Relaxed structures: P21 Te2O5(001) on P-4m2 AlInAs2(100) [zincblende (110)]

4 cells of Te2O5(001) on 4 of AlInAs2(100), with [1-10] along [011]; the film is strained by +1.4% and −4.2% in the plane and −0.8% along its normal. The learned potential PET-MAD placed the film on the substrate, for up to three pairs of terminations. DFT then relaxed up to 6 Å on each side of the interface, with the rest of the substrate held and the rest of the film rigid, and the same atoms of each slab alone.

The interface (24 Al, 48 As, 24 In, 120 O and 48 Te atoms), relaxed in r2SCAN+rVV10:
264
Lattice="4.1398 5.8982 0 -12.4194 5.8982 0 0 0 60.48" pbc="T T F"
As -6.212 4.077 6.602
As -2.072 4.077 6.602
As 2.068 4.077 6.602
As -6.212 9.975 6.602
In -8.281 5.458 7.256
In -4.142 5.458 7.256
In -0.002 5.458 7.256
In -8.281 11.357 7.256
As 0.001 1.599 8.848
Al -2.068 2.947 8.783
As -8.278 7.498 8.848
As -4.139 7.498 8.848
As 0.001 7.498 8.848
Al -10.348 8.846 8.783
Al -6.208 8.846 8.783
Al -2.068 8.846 8.783
As -6.206 4.267 10.905
As -2.066 4.267 10.905
As 2.074 4.267 10.905
In -8.275 5.884 10.944
In -4.136 5.884 10.944
In 0.004 5.884 10.944
As -6.206 10.165 10.905
In -8.275 11.782 10.944
As 0 1.601 12.989
Al -6.21 2.949 12.989
Al -2.07 2.949 12.989
Al 2.07 2.949 12.989
As -8.28 7.499 12.989
As -4.14 7.499 12.989
As 0 7.499 12.989
Al -6.21 8.847 12.989
In 0 0 15.059
As -6.21 4.297 15.059
As -2.07 4.297 15.059
As 2.07 4.297 15.059
In -8.28 5.898 15.059
In -4.14 5.898 15.059
In 0 5.898 15.059
As -6.21 10.195 15.059
As 0 1.601 17.129
Al -6.21 2.949 17.129
Al -2.07 2.949 17.129
Al 2.07 2.949 17.129
As -8.28 7.499 17.129
As -4.14 7.499 17.129
As 0 7.499 17.129
Al -6.21 8.847 17.129
In 0 0 19.199
As -6.21 4.297 19.199
As -2.07 4.297 19.199
As 2.07 4.297 19.199
In -8.28 5.898 19.199
In -4.14 5.898 19.199
In 0 5.898 19.199
As -6.21 10.195 19.199
As 0 1.601 21.269
Al -6.21 2.949 21.269
Al -2.07 2.949 21.269
Al 2.07 2.949 21.269
As -8.28 7.499 21.269
As -4.14 7.499 21.269
As 0 7.499 21.269
Al -6.21 8.847 21.269
In 0 0 23.338
As -6.21 4.297 23.338
As -2.07 4.297 23.338
As 2.07 4.297 23.338
In -8.28 5.898 23.338
In -4.14 5.898 23.338
In 0 5.898 23.338
As -6.21 10.195 23.338
As -0.026 1.567 25.423
Al -2.105 2.901 25.359
Al 2.015 2.949 25.382
As -8.317 7.5 25.412
As -0.052 7.471 25.424
Al -2.085 8.849 25.383
Al -6.253 8.868 25.438
As -4.172 7.5 25.485
As -2.068 4.181 27.429
As -6.295 4.36 27.443
As 2.028 4.361 27.366
In -4.093 5.753 27.47
In -8.43 5.915 27.495
In -0.077 5.897 27.548
As -6.322 10.195 27.514
In -0.068 0.102 27.622
Al -2.018 8.411 29.011
Al -2.225 2.737 29.437
Al 1.696 3.131 29.447
As -8.454 7.685 29.456
Al -6.176 8.851 29.586
As -0.108 1.516 29.776
As -0.127 7.23 29.795
As -4.119 7.397 29.778
O -2.515 3.834 30.764
O 1.482 4.263 30.756
O -8.608 6.569 30.937
O -5.808 9.585 31.122
Te 2.303 5.671 31.76
Te -4.085 9.21 31.931
O -8.588 10.66 32.096
Te -2.495 5.013 32.178
Te -9.05 7.834 32.404
O -1.139 4.057 33.124
O -2.326 8.495 33.112
O -3.851 4.026 33.158
O -7.473 7.142 33.252
O -4.952 8.244 33.322
O -10.164 6.661 33.44
O 1.406 5.159 33.486
O -5.738 5.478 34.062
O -3.121 6.173 34.147
O -0.537 6.866 34.099
O -2.074 1.697 34.159
O 0.467 2.357 34.174
O -8.305 4.713 34.179
O -6.754 9.858 34.188
O -9.394 8.903 34.253
Te -1.065 3.206 34.843
Te -2.091 7.729 34.78
Te -8.36 10.781 34.843
Te -7.263 6.206 34.902
Te -4.212 4.756 34.95
Te -5.263 9.162 35.032
Te 0.982 6.173 35.06
Te -10.45 7.598 35.177
O -5.193 3.249 35.553
O -2.632 3.938 35.648
O -0.105 4.663 35.646
O -6.209 7.603 35.685
O -3.647 8.384 35.705
O -8.79 6.852 35.847
O -11.341 6.142 35.923
O 2.42 5.403 36.006
O -1.932 6.762 36.449
O -8.175 9.686 36.441
O -0.895 2.268 36.489
O -7.064 5.184 36.494
O -4.407 5.582 36.603
O 0.675 7.176 36.622
O 1.749 2.644 36.746
O -5.431 9.974 36.699
Te -2.215 2.379 37.868
Te -8.424 5.328 37.868
Te -3.25 6.803 37.868
Te -9.459 9.752 37.868
O -1.538 0.812 38.69
O -7.748 3.761 38.69
O -2.573 5.236 38.69
O -8.783 8.185 38.69
O -0.599 3.354 38.83
O -6.809 6.304 38.83
O -1.634 7.778 38.83
O -7.844 10.727 38.83
Te 0.298 0.643 39.607
Te -5.912 3.592 39.607
Te -0.737 5.066 39.607
Te -6.947 8.015 39.607
O -4.343 3.115 40.835
O 0.832 4.589 40.835
O -10.553 6.064 40.835
O -5.378 7.538 40.835
O -1.774 4.292 41.021
O 3.401 5.766 41.021
O -7.983 7.241 41.021
O -2.809 8.715 41.021
O -2.621 1.45 41.746
O -8.831 4.399 41.746
O -3.656 5.874 41.746
O -9.866 8.823 41.746
O -0.034 2.21 41.816
O -6.244 5.159 41.816
O -1.069 6.634 41.816
O -7.278 9.583 41.816
Te -4.161 2.262 42.472
Te 1.014 3.737 42.472
Te -10.37 5.211 42.472
Te -5.196 6.686 42.472
Te -1.093 0.794 42.652
Te -7.302 3.744 42.652
Te -2.128 5.218 42.652
Te -8.337 8.167 42.652
O -3.095 3.678 43.271
O 2.079 5.153 43.271
O -9.305 6.627 43.271
O -4.13 8.102 43.271
O -5.701 2.976 43.41
O -0.526 4.45 43.41
O -11.911 5.925 43.41
O -6.736 7.399 43.41
O 1.193 2.742 44.111
O -5.016 5.691 44.111
O 0.158 7.166 44.111
O -6.051 10.115 44.111
O -1.375 1.704 44.262
O -7.585 4.653 44.262
O -2.41 6.128 44.262
O -8.62 9.077 44.262
Te -0.222 2.947 45.435
Te -6.431 5.896 45.435
Te -1.256 7.371 45.435
Te -7.466 10.32 45.435
O 0.455 1.38 46.257
O -5.755 4.329 46.257
O -0.58 5.804 46.257
O -6.79 8.753 46.257
O -3.781 2.448 46.397
O 1.394 3.922 46.397
O -9.991 5.397 46.397
O -4.816 6.872 46.397
Te -3.919 4.16 47.174
Te 1.256 5.634 47.174
Te -10.128 7.109 47.174
Te -4.954 8.583 47.174
O -2.35 3.682 48.403
O 2.825 5.157 48.403
O -8.559 6.632 48.403
O -3.385 8.106 48.403
O -4.989 3.387 48.583
O 0.186 4.862 48.583
O -11.198 6.336 48.583
O -6.024 7.811 48.583
O -0.616 2.054 49.34
O -6.826 5.004 49.34
O -1.651 6.478 49.34
O -7.861 9.427 49.34
O -4.246 5.739 49.416
O 0.928 7.214 49.416
O -10.456 8.688 49.416
O -5.281 10.163 49.416
Te -2.176 2.856 50.082
Te 2.999 4.33 50.082
Te -8.386 5.805 50.082
Te -3.211 7.279 50.082
Te 0.909 1.356 50.238
Te -5.301 4.305 50.238
Te -0.126 5.779 50.238
Te -6.336 8.729 50.238
O -1.113 4.271 50.891
O -7.322 7.22 50.891
O -2.148 8.694 50.891
O -8.357 11.643 50.891
O -3.716 3.545 51.018
O 1.458 5.02 51.018
O -9.926 6.495 51.018
O -4.751 7.969 51.018
O -1.909 1.898 51.741
O -8.119 4.847 51.741
O -2.944 6.321 51.741
O -9.154 9.27 51.741
O 0.659 2.222 51.917
O -5.551 5.171 51.917
O -0.376 6.645 51.917
O -6.586 9.594 51.917
Te -3.26 1.669 53.128
Te 1.915 3.143 53.128
Te -9.47 4.618 53.128
Te -4.295 6.092 53.128
O -3.495 4.713 53.954
O 1.68 6.188 53.954
O -9.704 7.662 53.954
O -4.53 9.137 53.954

The strained slab of P21 Te2O5(001) alone (120 O and 48 Te atoms), relaxed in r2SCAN+rVV10:
168
Lattice="4.1398 5.8982 0 -12.4194 5.8982 0 0 0 36" pbc="T T F"
O -2.86 2.688 6.631
O 2.314 4.163 6.63
O -9.07 5.638 6.631
O -3.895 7.111 6.631
Te -2.839 4.285 7.429
Te 2.335 5.761 7.428
Te -9.049 7.235 7.429
Te -3.874 8.709 7.428
O -1.377 4.111 8.71
O 3.797 5.585 8.71
O -7.587 7.06 8.71
O -2.412 8.534 8.71
O -4.075 3.799 8.837
O 1.1 5.273 8.837
O -10.285 6.747 8.837
O -5.109 8.222 8.837
O 0.344 2.455 9.622
O -5.865 5.405 9.622
O -0.69 6.879 9.621
O -6.9 9.828 9.622
O -2.241 1.727 9.68
O -8.451 4.676 9.68
O -3.277 6.151 9.679
O -9.486 9.1 9.681
Te -1.197 3.223 10.37
Te -7.407 6.171 10.37
Te -2.232 7.646 10.369
Te -8.442 10.595 10.37
Te -4.33 4.715 10.499
Te 0.845 6.19 10.499
Te -10.54 7.664 10.499
Te -5.364 9.139 10.499
O -5.34 3.191 11.147
O -0.166 4.666 11.148
O -11.551 6.141 11.148
O -6.375 7.615 11.147
O -2.743 3.929 11.258
O 2.432 5.404 11.257
O -8.953 6.878 11.257
O -3.777 8.353 11.257
O -1.015 2.25 12.012
O -7.225 5.199 12.011
O -2.05 6.674 12.011
O -8.259 9.623 12.011
O 1.654 2.601 12.161
O -4.555 5.55 12.161
O 0.619 7.024 12.161
O -5.59 9.973 12.161
Te -2.363 2.317 13.383
Te -8.572 5.266 13.383
Te -3.398 6.74 13.383
Te -9.607 9.689 13.383
O -2.721 5.173 14.204
O 2.453 6.647 14.204
O -8.931 8.122 14.204
O -3.756 9.596 14.204
O -0.748 3.292 14.344
O -6.957 6.241 14.344
O -1.783 7.715 14.344
O -7.992 10.665 14.344
Te 0.15 0.58 15.122
Te -6.06 3.529 15.122
Te -0.885 5.003 15.122
Te -7.095 7.953 15.122
O -4.491 3.052 16.35
O 0.684 4.526 16.35
O -10.701 6.001 16.35
O -5.526 7.475 16.35
O -1.922 4.229 16.535
O 3.253 5.703 16.535
O -8.132 7.178 16.535
O -2.957 8.653 16.535
O -2.769 1.387 17.26
O -0.182 2.147 17.33
O -8.979 4.337 17.26
O -6.392 5.096 17.33
O -3.804 5.811 17.26
O -1.217 6.571 17.33
O -10.014 8.76 17.26
O -7.427 9.52 17.33
Te -4.309 2.199 17.986
Te 0.866 3.674 17.986
Te -10.518 5.148 17.986
Te -5.344 6.623 17.986
Te -1.241 0.732 18.167
Te -7.451 3.681 18.167
Te -2.276 5.155 18.167
Te -8.486 8.104 18.167
O -3.244 3.615 18.786
O 1.931 5.09 18.786
O -9.453 6.565 18.786
O -4.279 8.039 18.786
O -5.849 2.913 18.924
O -0.674 4.387 18.924
O -12.059 5.862 18.924
O -6.884 7.336 18.924
O 1.045 2.679 19.626
O -5.165 5.628 19.626
O 0.01 7.103 19.626
O -6.2 10.052 19.626
O -1.523 1.642 19.776
O -7.733 4.591 19.776
O -2.558 6.065 19.776
O -8.768 9.014 19.776
Te -0.37 2.885 20.95
Te -6.579 5.834 20.95
Te -1.405 7.308 20.95
Te -7.614 10.257 20.95
O 0.307 1.317 21.771
O -5.903 4.266 21.771
O -0.728 5.741 21.771
O -6.938 8.69 21.771
O -3.929 2.385 21.911
O 1.246 3.86 21.911
O -10.139 5.334 21.911
O -4.964 6.809 21.911
Te -4.067 4.097 22.689
Te 1.108 5.572 22.689
Te -10.276 7.046 22.689
Te -5.102 8.521 22.689
O -2.498 3.62 23.917
O 2.677 5.094 23.917
O -8.707 6.569 23.917
O -3.533 8.043 23.917
O -5.137 3.325 24.097
O 0.038 4.799 24.097
O -11.346 6.274 24.097
O -6.172 7.748 24.097
O -0.764 1.992 24.854
O 1.815 2.727 24.931
O -6.974 4.941 24.854
O -4.394 5.676 24.931
O -1.799 6.415 24.854
O 0.78 7.151 24.931
O -8.009 9.365 24.854
O -5.429 10.1 24.931
Te -2.324 2.793 25.596
Te 2.851 4.267 25.596
Te -8.534 5.742 25.596
Te -3.359 7.216 25.596
Te 0.761 1.293 25.752
Te -5.449 4.242 25.752
Te -0.274 5.717 25.752
Te -6.484 8.666 25.752
O -1.261 4.208 26.405
O 3.914 5.683 26.405
O -7.47 7.157 26.405
O -2.296 8.632 26.405
O -3.865 3.483 26.533
O 1.31 4.957 26.533
O -10.074 6.432 26.533
O -4.899 7.906 26.533
O -2.057 1.835 27.256
O -8.267 4.784 27.256
O -3.092 6.258 27.256
O -9.302 9.207 27.256
O 0.511 2.159 27.432
O -5.699 5.108 27.432
O -0.524 6.582 27.432
O -6.734 9.532 27.432
Te 1.767 3.08 28.642
Te -4.443 6.03 28.642
Te 0.732 7.504 28.642
Te -5.478 10.453 28.642
O -3.643 4.651 29.469
O 1.532 6.125 29.469
O -9.853 7.6 29.469
O -4.678 9.074 29.469

The interface (24 Al, 48 As, 24 In, 120 O and 48 Te atoms), relaxed in r2SCAN+rVV10:
264
Lattice="4.1398 5.8982 0 -12.4194 5.8982 0 0 0 61.44" pbc="T T F"
As -0.004 1.471 6.91
As -8.284 7.369 6.91
As -4.144 7.369 6.91
As -0.004 7.369 6.91
Al -2.074 2.555 7.653
Al -10.353 8.454 7.653
Al -6.213 8.454 7.653
Al -2.074 8.454 7.653
In 0.002 0.035 9.142
In -8.278 5.933 9.142
In -4.138 5.933 9.142
In 0.002 5.933 9.142
As -6.209 4.321 9.32
As -2.07 4.321 9.32
As 2.07 4.321 9.32
As -6.209 10.22 9.32
As 0 1.577 11.307
As -8.28 7.475 11.307
As -4.14 7.475 11.307
As 0 7.475 11.307
Al -2.07 2.933 11.363
Al -10.35 8.831 11.363
Al -6.21 8.831 11.363
Al -2.07 8.831 11.363
In 0 0 13.405
As -6.21 4.297 13.405
As -2.07 4.297 13.405
As 2.07 4.297 13.405
In -8.28 5.898 13.405
In -4.14 5.898 13.405
In 0 5.898 13.405
As -6.21 10.195 13.405
As 0 1.601 15.475
Al -6.21 2.949 15.475
Al -2.07 2.949 15.475
Al 2.07 2.949 15.475
As -8.28 7.499 15.475
As -4.14 7.499 15.475
As 0 7.499 15.475
Al -6.21 8.847 15.475
In 0 0 17.545
As -6.21 4.297 17.545
As -2.07 4.297 17.545
As 2.07 4.297 17.545
In -8.28 5.898 17.545
In -4.14 5.898 17.545
In 0 5.898 17.545
As -6.21 10.195 17.545
As 0 1.601 19.615
Al -6.21 2.949 19.615
Al -2.07 2.949 19.615
Al 2.07 2.949 19.615
As -8.28 7.499 19.615
As -4.14 7.499 19.615
As 0 7.499 19.615
Al -6.21 8.847 19.615
In 0 0 21.685
As -6.21 4.297 21.685
As -2.07 4.297 21.685
As 2.07 4.297 21.685
In -8.28 5.898 21.685
In -4.14 5.898 21.685
In 0 5.898 21.685
As -6.21 10.195 21.685
As 0 1.601 23.755
Al -6.21 2.949 23.755
Al -2.07 2.949 23.755
Al 2.07 2.949 23.755
As -8.28 7.499 23.755
As -4.14 7.499 23.755
As 0 7.499 23.755
Al -6.21 8.847 23.755
As -2.158 4.245 25.831
As 2.006 4.299 25.806
In -4.176 5.902 25.825
In -0.093 5.856 25.78
In 4.093 5.879 25.804
As -6.229 10.201 25.795
As -6.252 4.289 25.885
In -8.313 5.921 25.852
As -0.085 1.6 27.841
Al -2.213 2.817 27.867
Al 1.958 3.016 27.923
As -0.124 7.342 27.917
As -4.205 7.514 27.941
As -8.353 7.615 27.859
Al -2.111 8.77 27.936
Al -6.268 8.949 27.911
In -3.955 5.546 29.611
In -0.203 5.402 29.7
In 3.948 5.712 29.719
As -6.382 4.554 29.875
In -8.612 6.068 29.923
As -6.314 10.179 29.973
As -2.209 3.764 30.104
As 1.962 4.067 30.12
O -1.145 6.523 31.242
O -0.071 0.836 31.585
O -6.397 3.932 31.606
O -8.282 6.998 31.816
Te -7.782 8.822 32.263
Te -0.035 2.37 32.565
O -6.078 8.385 32.705
Te -0.884 7.412 32.816
Te -6.369 5.555 32.895
O 0.424 6.227 33.631
O -2.224 6.36 33.746
O -11.006 7.755 33.727
O -1.311 1.664 33.836
O -4.808 4.858 33.822
O -7.548 4.473 33.952
O -8.409 8.766 34.153
O -3.144 3.204 34.687
O -0.543 3.957 34.69
O 2.075 4.609 34.672
O -9.356 6.028 34.742
O -6.742 6.672 34.718
O -4.17 7.622 34.743
O -1.576 8.502 34.847
O -7.77 11.25 34.762
Te 0.539 5.437 35.376
Te -10.886 6.867 35.425
Te -5.754 8.579 35.407
Te -4.615 4.046 35.533
Te -1.586 2.516 35.551
Te -2.636 6.998 35.562
Te -7.815 5.405 35.692
Te -8.832 9.836 35.673
O 1.537 6.895 36.142
O -3.504 5.413 36.232
O -1.004 6.199 36.205
O -0.019 1.714 36.272
O -9.945 8.337 36.253
O -6.144 4.727 36.434
O -4.527 9.813 36.437
O -7.374 9.09 36.604
O 0.663 4.5 37.043
O -5.572 7.471 37.005
O -4.432 3.005 37.112
O -10.708 5.928 37.081
O -1.802 3.358 37.2
O 3.263 4.94 37.236
O -8.048 6.359 37.263
O -2.795 7.752 37.261
Te -5.824 3.106 38.452
Te -0.65 4.58 38.452
Te -12.034 6.055 38.452
Te -6.859 7.529 38.452
O 0.027 3.013 39.274
O -6.183 5.962 39.274
O -1.008 7.437 39.274
O -7.218 10.386 39.274
O -4.209 4.081 39.414
O 0.966 5.556 39.414
O -10.419 7.03 39.414
O -5.244 8.505 39.414
Te 1.863 2.844 40.191
Te -4.347 5.793 40.191
Te 0.828 7.267 40.191
Te -5.382 10.216 40.191
O -1.743 0.892 41.42
O -7.953 3.841 41.42
O -2.778 5.316 41.42
O -8.987 8.265 41.42
O 0.826 2.069 41.605
O -5.383 5.018 41.605
O -0.209 6.493 41.605
O -6.418 9.442 41.605
O -1.056 3.651 42.33
O -7.266 6.6 42.33
O -2.091 8.075 42.33
O -8.301 11.024 42.33
O -3.644 2.937 42.4
O 1.531 4.411 42.4
O -9.853 5.886 42.4
O -4.678 7.36 42.4
Te -2.596 4.463 43.056
Te 2.579 5.938 43.056
Te -8.805 7.412 43.056
Te -3.631 8.887 43.056
Te 0.472 2.996 43.237
Te -5.737 5.945 43.237
Te -0.563 7.419 43.237
Te -6.772 10.368 43.237
O -0.495 1.456 43.855
O -6.705 4.405 43.855
O -1.53 5.879 43.855
O -7.74 8.828 43.855
O -4.136 5.177 43.994
O 1.039 6.651 43.994
O -10.346 8.126 43.994
O -5.171 9.6 43.994
O -2.417 3.469 44.696
O 2.758 4.943 44.696
O -8.626 6.418 44.696
O -3.451 7.892 44.696
O -4.985 2.431 44.846
O 0.19 3.905 44.846
O -11.195 5.38 44.846
O -6.02 6.854 44.846
Te -3.831 3.674 46.02
Te 1.344 5.148 46.02
Te -10.041 6.623 46.02
Te -4.866 8.097 46.02
O -3.155 2.106 46.841
O 2.02 3.581 46.841
O -9.364 5.055 46.841
O -4.19 6.53 46.841
O -2.216 4.649 46.981
O 2.959 6.123 46.981
O -8.426 7.598 46.981
O -3.251 9.073 46.981
Te -1.319 1.937 47.759
Te -7.528 4.886 47.759
Te -2.354 6.361 47.759
Te -8.563 9.31 47.759
O 0.25 1.46 48.987
O -5.959 4.409 48.987
O -0.785 5.883 48.987
O -6.994 8.833 48.987
O -2.389 1.165 49.167
O -8.598 4.114 49.167
O -3.423 5.588 49.167
O -9.633 8.537 49.167
O -4.226 2.781 49.924
O 0.949 4.256 49.924
O -10.436 5.73 49.924
O -5.261 7.205 49.924
O -1.646 3.517 50
O -7.856 6.466 50
O -2.681 7.94 50
O -8.891 10.889 50
Te 0.424 0.633 50.666
Te -5.785 3.582 50.666
Te -0.611 5.057 50.666
Te -6.821 8.006 50.666
Te -2.701 2.082 50.822
Te 2.474 3.557 50.822
Te -8.91 5.032 50.822
Te -3.736 6.506 50.822
O -4.722 4.997 51.475
O 0.452 6.472 51.475
O -10.932 7.946 51.475
O -5.757 9.421 51.475
O -1.116 1.323 51.602
O -7.326 4.272 51.602
O -2.151 5.747 51.602
O -8.361 8.696 51.602
O -5.519 2.624 52.326
O -0.344 4.099 52.326
O -11.729 5.573 52.326
O -6.554 7.048 52.326
O -2.951 2.948 52.502
O 2.224 4.423 52.502
O -9.16 5.897 52.502
O -3.986 7.372 52.502
Te -1.695 3.87 53.712
Te 3.48 5.344 53.712
Te -7.905 6.819 53.712
Te -2.73 8.293 53.712
O -0.895 2.491 54.539
O -7.105 5.44 54.539
O -1.93 6.914 54.539
O -8.139 9.864 54.539
